Relaxed surfaces of Ta2Ti2O9 (C2/c)

Miller indices refer to the conventional cell with roughly a = 23.5 Å, b = 4.7 Å, c = 5.5 Å, beta = 107.8°. A slab's termination, or an adsorbate's site, needn't be the most stable one. Unless it was free, the lattice is the bulk crystal's, which may come from another functional.

A (110) slab (54 O, 12 Ta and 12 Ti atoms), relaxed in r2SCAN with the first 32 atoms held:
78
Lattice="5.4961 0 0 -1.6555 11.4135 0 0 0 29.1916" pbc="T T F"
O 3.878 7.943 11.991
Ta 4.465 0.949 12.075
O 2.696 5.394 12.113
O 2.467 10.51 12.416
Ti 2.663 3.54 12.498
O 1.13 7.809 12.619
O 2.711 1.613 13.076
Ti 1.177 5.882 13.198
O -0.281 10.325 13.28
O 1.145 4.027 13.583
Ta -0.624 8.473 13.621
O -0.037 1.479 13.705
O -0.515 6.411 14.084
O 3.893 3.889 14.229
Ta 1.717 0.463 14.348
O 3.345 8.659 14.632
O 2.233 6.269 14.746
Ti -0.085 3.001 15.021
O 0.597 8.545 15.164
O 1.588 11.294 15.195
Ti 3.925 5.425 15.338
O 1.608 2.157 15.613
O -1.16 11.181 15.727
Ta 2.124 7.962 16.011
O -0.053 4.536 16.13
O 4.356 2.015 16.275
O 3.878 6.947 16.653
Ta 2.809 11.366 16.738
O 2.696 4.398 16.776
O 2.467 9.514 17.079
Ti 2.663 2.544 17.16
O 1.13 6.813 17.282
O 2.389 6.006 7.488
O 0.687 8.55 7.827
O 2.411 2.634 8.216
Ti 2.478 4.444 8.451
O -0.272 11.232 8.536
Ti 1.198 6.927 8.609
O 0.885 5.017 9.108
Ta -0.459 9.418 9.103
O -0.049 2.455 9.169
O -0.601 7.338 9.494
Ta 1.681 1.421 9.558
O 3.801 4.794 9.674
O 3.281 9.558 9.832
O 2.183 7.265 10.089
Ti -0.072 3.753 10.329
O 3.213 0.916 10.505
O 0.583 9.586 10.595
Ti 4.022 6.331 10.819
O 1.674 3.148 10.925
O 0.476 0.742 11.037
Ta 2.223 8.942 11.357
O -0.066 5.552 11.573
O 4.35 2.989 11.704
O 2.674 0.584 17.699
Ti 1.128 4.772 17.837
O -0.32 9.313 17.997
O 1.118 2.993 18.177
Ta -0.493 7.498 18.263
O 5.331 0.35 18.451
O -0.579 5.351 18.711
O 3.753 2.756 18.999
Ta -0.018 11.07 19.022
O 2.135 5.237 19.345
O 3.346 7.713 19.308
O 1.628 10.203 19.641
Ti 3.92 4.432 19.919
O 0.529 7.343 19.924
Ti 5.208 1.866 20.056
O 1.445 1.111 20.201
O -0.962 9.977 20.483
Ta 2.284 6.94 20.576
O -0.303 3.438 20.885
Ta 2.823 10.183 21.015
O 4.482 0.628 21.341
O 3.393 5.633 21.36
O 2.38 8.49 21.821

A (111) slab (72 O, 16 Ta and 16 Ti atoms), relaxed in r2SCAN:
104
Lattice="7.276 0 0 1.3388 11.9677 0 0 0 28.1372" pbc="T T F"
O 3.018 5.186 7.403
O 3.378 8.129 7.636
O 2.561 11.912 7.714
O 7.888 6.728 8.077
O 5.973 11.513 8.124
O 1.537 3.133 8.247
Ti 1.361 5.045 8.167
O 6.196 1.62 8.39
O 8.131 9.767 8.358
O 6.296 4.383 8.464
Ti 4.502 4.948 8.463
Ta 8.04 11.685 8.506
Ta 4.195 11.672 8.688
O 5.811 8.429 8.941
Ta 3.884 8.204 9.289
Ta 7.596 8.182 9.286
O 4.132 3.442 9.378
Ti 6.027 2.872 9.629
O 3.785 10.169 9.615
O 4.508 6.281 9.671
O 2.878 1.108 9.9
Ti 2.119 3.027 9.916
O 1.808 4.933 9.933
O 2.183 7.66 10.189
O 8.473 11.839 10.231
O 0.409 2.504 10.585
O 7.106 6.744 10.798
O 7.544 9.317 11.001
O 5.338 1.624 11.144
O 5.837 4.441 11.503
Ti 5.419 6.333 11.527
O 4.743 8.148 11.485
Ti 1.629 6.38 11.615
O 2.958 2.985 11.822
O 5.209 11.11 11.83
Ta 3.65 1.05 12.004
Ta 7.19 1.058 12.009
O 3.37 5.754 12.097
O 1.709 0.728 12.262
O 2.699 9.861 12.363
O 1.072 4.881 12.682
Ta 4.479 9.581 12.74
Ta 8.059 9.58 12.72
O 7.841 11.494 12.884
O 1.453 7.634 12.97
Ti 2.82 4.299 13.169
O 7.027 2.443 13.329
Ti 6.333 4.333 13.262
O 5.912 6.217 13.309
O 6.371 9.004 13.565
O 4.176 1.26 13.722
O 4.622 3.843 13.949
O 3.993 8.124 14.188
O 4.439 10.708 14.415
O 2.244 2.964 14.572
O 2.702 5.751 14.828
O 1.588 9.525 14.808
Ti 2.282 7.635 14.876
Ti 5.795 7.669 14.968
O 7.162 4.334 15.167
O 0.774 0.473 15.253
Ta 0.556 2.388 15.417
Ta 4.136 2.387 15.398
O 7.543 7.086 15.456
O 5.916 2.107 15.774
O 6.906 11.239 15.875
O 5.245 6.214 16.04
Ta 1.425 10.91 16.128
Ta 4.965 10.917 16.133
O 3.406 0.857 16.308
O 5.657 8.983 16.316
Ti 6.985 5.588 16.522
Ti 3.196 5.635 16.611
O 2.778 7.527 16.634
O 3.872 3.82 16.653
O 3.277 10.344 16.994
O 1.071 2.651 17.137
O 1.509 5.223 17.339
O 8.206 9.464 17.552
O 0.142 0.129 17.906
O 6.432 4.308 17.948
O 6.807 7.034 18.204
Ti 6.496 8.941 18.221
O 5.737 10.86 18.237
O 4.83 1.799 18.522
O 4.107 5.687 18.466
Ti 2.588 9.096 18.509
Ta 4.731 3.764 18.848
O 4.483 8.526 18.759
Ta 1.019 3.786 18.851
O 2.804 3.539 19.196
Ta 4.42 0.296 19.449
Ta 0.575 0.283 19.631
Ti 4.113 7.019 19.674
O 2.319 7.585 19.673
O 2.419 10.348 19.747
O 0.483 2.201 19.779
O 7.077 8.835 19.89
O 2.642 0.455 20.014
Ti 7.254 6.922 19.97
O 0.727 5.24 20.06
O 6.054 0.056 20.423
O 5.236 3.838 20.501
O 5.597 6.781 20.735

A (010) slab (90 O, 20 Ta and 20 Ti atoms), relaxed in r2SCAN:
130
Lattice="5.4961 0 0 2.1851 22.3236 0 0 0 26.2764" pbc="T T F"
O 0.649 1.828 7.297
O 4.284 20.495 7.297
O 3.875 3.417 7.392
O 6.13 8.244 7.393
O 4.3 14.079 7.393
O 6.555 18.906 7.392
O 2.415 5.909 7.535
O 5.215 11.162 7.543
O 2.518 16.415 7.535
O 4.122 0 8.226
Ta 4.684 1.858 8.21
Ta 5.745 20.466 8.21
Ta 5.056 9.437 8.405
Ta 5.373 12.887 8.405
Ti 2.778 4.346 8.491
Ti 1.19 6.796 8.508
Ti 3.743 15.527 8.508
Ti 2.155 17.978 8.491
O 3.294 9.643 9.08
O 1.639 12.68 9.08
O 2.591 2.583 9.338
O 0.955 4.971 9.269
O 4.9 7.457 9.329
O 5.53 14.866 9.329
O 3.978 17.353 9.269
O 2.342 19.741 9.338
O 6.116 9.881 9.819
O 4.313 12.442 9.819
O 1.374 0 9.939
O 5.405 2.51 9.918
O 3.827 5.016 9.889
O 2.2 7.449 9.907
O 2.733 14.874 9.907
O 6.602 17.308 9.889
O 5.024 19.813 9.918
Ta 1.713 1.696 10.739
Ti 3.941 6.754 10.708
Ta 2.25 9.375 10.743
Ta 2.683 12.949 10.743
Ti 6.488 15.569 10.708
Ta 3.22 20.628 10.739
Ti 5.545 4.299 10.79
Ti 4.884 18.025 10.79
O 2.467 11.162 11.367
O 5.44 6.039 11.639
O 3.874 8.578 11.584
O 6.555 13.745 11.584
O 4.989 16.284 11.639
O 3.247 1.265 11.694
O 1.569 3.638 11.653
O 3.365 18.686 11.653
O 7.182 21.059 11.694
O 1.146 8.585 12.177
O 3.787 13.739 12.177
O 0.484 1.335 12.279
O 4.302 3.626 12.321
O 2.706 6.071 12.273
O 5.215 11.162 12.321
O 2.227 16.253 12.273
O 6.127 18.698 12.321
O 4.449 20.989 12.279
Ti 2.755 4.396 13.073
Ta 4.922 9.443 13.12
Ta 5.507 12.881 13.12
Ti 2.178 17.927 13.073
Ta 4.414 1.719 13.157
Ti 1.086 6.765 13.203
Ti 3.847 15.558 13.203
Ta 6.015 20.604 13.157
O 4.122 0 13.956
O 1.134 5.091 14.004
O 5.034 7.536 13.956
O 3.357 9.827 13.998
O 1.576 12.496 13.998
O 5.395 14.787 13.956
O 3.799 17.232 14.004
O 2.695 2.577 14.099
O 2.238 19.746 14.099
O 3.896 5.122 14.637
O 2.272 7.524 14.624
O 6.09 9.897 14.582
O 4.339 12.427 14.582
O 2.661 14.799 14.624
O 6.533 17.201 14.637
O 5.463 2.584 14.693
O 4.967 19.74 14.693
O 1.374 0 14.909
Ta 1.59 1.787 15.534
Ti 3.792 6.863 15.486
Ta 2.127 9.466 15.538
Ta 2.806 12.858 15.538
Ti 6.637 15.461 15.486
Ta 3.343 20.536 15.534
Ti 5.395 4.407 15.569
Ti 5.034 17.916 15.569
O 2.467 11.162 16.337
O 1.641 3.713 16.37
O 5.509 6.146 16.387
O 3.932 8.652 16.359
O 6.497 13.672 16.359
O 4.92 16.178 16.387
O 3.292 18.611 16.37
O 3.221 1.281 16.458
O 7.208 21.043 16.458
O 4.437 3.705 16.948
O 1.249 8.579 16.938
O 3.684 13.745 16.938
O 5.992 18.619 16.948
O 2.886 6.191 17.007
O 2.047 16.132 17.007
O 0.546 1.518 17.196
O 4.387 20.805 17.196
Ti 2.651 4.366 17.769
Ti 1.063 6.816 17.785
Ti 3.87 15.508 17.785
Ti 2.282 17.958 17.769
Ta 4.281 1.725 17.871
Ta 6.148 20.599 17.871
Ta 4.653 9.304 18.066
O 5.215 11.162 18.05
Ta 5.777 13.02 18.066
O 4.122 0 18.733
O 1.426 5.253 18.741
O 3.507 17.071 18.741
O 3.207 2.918 18.883
O 5.462 7.745 18.885
O 4.967 14.579 18.885
O 7.222 19.406 18.883
O 3.191 9.333 18.979
O 1.742 12.99 18.979

A (100) slab (18 O, 4 Ta and 4 Ti atoms), relaxed in r2SCAN with the first 10 atoms held:
26
Lattice="4.768 0 0 0 5.4961 0 0 0 25.0005" pbc="T T F"
Ti 3.674 1.177 10.588
Ti 1.094 3.925 10.588
O 0.339 2.233 11.291
O 4.429 4.981 11.291
O 2.705 1.13 12.352
O 2.063 3.878 12.352
Ta 1.222 2.124 13.211
Ta 3.546 4.872 13.211
O 0.272 0.597 13.604
O 4.496 3.345 13.604
O 2.097 1.594 7.478
O 2.671 4.342 7.478
Ti 3.286 2.729 8.226
Ti 1.482 5.477 8.226
O 4.412 1.225 8.859
O 0.356 3.973 8.859
O 2.659 2.73 9.932
O 2.109 5.478 9.932
O 1.934 2.456 14.949
O 2.834 5.204 14.949
O 4.6 1.351 16.685
Ta 1.335 2.565 16.74
O 0.168 4.099 16.685
Ta 3.433 5.313 16.74
O 2.202 1.029 17.575
O 2.566 3.777 17.575

A (11-1) slab (54 O, 12 Ta and 12 Ti atoms), relaxed in r2SCAN:
78
Lattice="7.276 0 0 -2.8128 11.1847 0 0 0 25.7486" pbc="T T F"
O 0.399 9.531 6.9
O 1.287 4.808 7.53
O -0.207 2.573 7.645
Ti -0.389 4.294 8.171
O 4.478 3.382 8.254
Ti 2.753 4.287 8.426
O -1.445 5.865 8.518
O 2.828 9.687 8.476
Ta 0.822 9.409 8.553
O -2.036 11.131 8.634
O 1.428 7.521 8.783
O 2.239 2.57 8.87
O 3.505 0.116 9.196
Ta 0.448 1.686 9.269
O -1.011 8.65 9.302
Ta 4.134 1.863 9.437
Ta 4.443 9.509 9.352
O 5.891 1.339 9.706
O -0.049 3.786 9.856
O 2.745 5.202 9.947
O 4.009 7.62 9.904
Ti -1.534 6.763 10.029
Ti 2.018 7.143 10.391
O 0.242 6.317 10.845
O 1.062 1.554 11.078
O 3.91 2.727 11.1
O 1.655 8.801 11.101
O 4.287 10.135 11.076
O 5.199 5.304 11.176
Ti -0.166 4.673 11.708
Ti 3.449 4.76 11.845
O 1.512 3.984 12.135
O 4.853 0.315 12.265
O 2.797 6.412 12.285
O 6.406 2.905 12.388
O -1.704 7.881 12.393
O -0.445 10.153 12.371
Ta -2.318 9.765 12.831
Ta 1.322 9.792 12.792
Ta 4.684 2.111 12.918
Ta 1.044 2.085 12.956
O 2.811 1.723 13.377
O 4.07 3.995 13.356
O 3.236 8.972 13.361
O 0.326 0.377 13.483
O -0.431 5.464 13.464
O 0.854 7.892 13.613
Ti -1.083 7.116 13.903
Ti 2.532 7.204 14.04
O 0.711 3.075 14.647
O 4.443 6.572 14.572
O -1.544 9.149 14.649
O 5.355 1.741 14.673
O 1.304 10.322 14.671
O 2.124 5.559 14.904
Ti 0.348 4.734 15.358
Ti 3.9 5.113 15.72
O 5.633 4.256 15.844
O -0.378 6.674 15.801
O 2.415 8.09 15.892
O 3.751 10.538 16.043
Ta -1.768 10.013 16.312
Ta 5.199 2.368 16.396
O 3.377 3.226 16.446
Ta 1.918 10.191 16.48
O 1.673 0.576 16.552
O 0.127 9.306 16.878
O 0.938 4.355 16.965
O 4.402 0.745 17.115
Ta 1.544 2.468 17.195
O 3.811 6.011 17.231
O -0.462 2.19 17.272
Ti -0.387 7.589 17.323
O -2.112 8.494 17.494
Ti 2.755 7.582 17.578
O 2.573 9.303 18.103
O 1.079 7.069 18.218
O 1.967 2.346 18.848

A (31-1) slab (54 O, 12 Ta and 12 Ti atoms), relaxed in r2SCAN:
78
Lattice="7.276 0 0 0.3117 11.5288 0 0 0 26.2668" pbc="T T F"
O 4.589 7.786 7.172
O 3.907 1.964 7.559
O 6.862 3.381 8.486
O 6.905 7.774 8.541
O 0.939 0.655 8.797
Ta 4.956 7.736 8.848
O 2.083 9.314 9.046
Ti 3.923 2.158 9.146
O 0.927 5.563 9.24
O 3.163 6.71 9.176
Ta 1.329 7.555 9.253
O 4.426 4.158 9.434
O 2.112 3.044 9.522
Ti 0.341 2.148 9.593
O 4.828 9.47 9.565
O 5.701 1.271 9.723
Ti 6.352 4.645 9.686
Ti 2.657 4.803 9.719
O 3.34 0.297 9.889
Ta 1.896 10.907 10.109
Ta 5.508 11.085 10.345
O 7.253 10.429 10.356
O 5.666 6.38 10.46
O 6.909 3.618 10.986
O 1.157 7.648 11.074
O 0.921 1.07 11.313
O 2.477 5.066 11.509
O 2.426 10.146 11.831
O 3.749 2.38 11.914
O 5.291 11.245 12.217
O 3.679 7.22 12.264
Ta 5.439 6.656 12.494
O 6.203 8.486 12.492
O 4.998 4.695 12.66
Ta 1.81 6.782 12.655
Ti 3.219 3.813 12.849
O 7.379 5.803 12.752
Ti 0.78 1.324 13.108
O 6.251 2.053 13.149
O 1.294 3.166 13.118
Ti 6.764 3.895 13.159
Ti 4.326 1.405 13.418
O 0.477 10.944 13.515
O 2.547 0.524 13.607
Ta 6.047 9.965 13.612
O 1.653 8.261 13.775
Ta 2.417 10.091 13.773
O 2.565 5.502 14.049
O 4.177 9.527 14.003
O 3.796 2.838 14.353
O 5.431 6.602 14.435
O 5.068 0.153 14.758
O 6.624 4.149 14.953
O 6.7 9.099 15.193
O 0.636 1.6 15.281
O 2.19 10.368 15.807
Ta 2.348 5.662 15.922
O 0.603 6.319 15.911
Ta 5.961 5.84 16.158
O 4.205 4.922 16.378
Ti 4.888 0.416 16.548
O 1.844 3.947 16.544
Ti 1.193 0.573 16.581
O 5.432 2.174 16.745
Ti 7.204 3.07 16.674
O 3.028 7.278 16.702
O 3.119 1.061 16.832
Ta 6.527 9.193 17.014
O 6.929 11.185 17.027
Ti 3.622 3.06 17.121
O 4.693 10.037 17.091
O 5.773 7.434 17.221
Ta 2.901 9.011 17.419
O 6.606 4.563 17.47
O 0.952 8.973 17.726
O 0.683 1.837 17.781
O 3.637 3.255 18.708
O 3.267 8.961 19.095
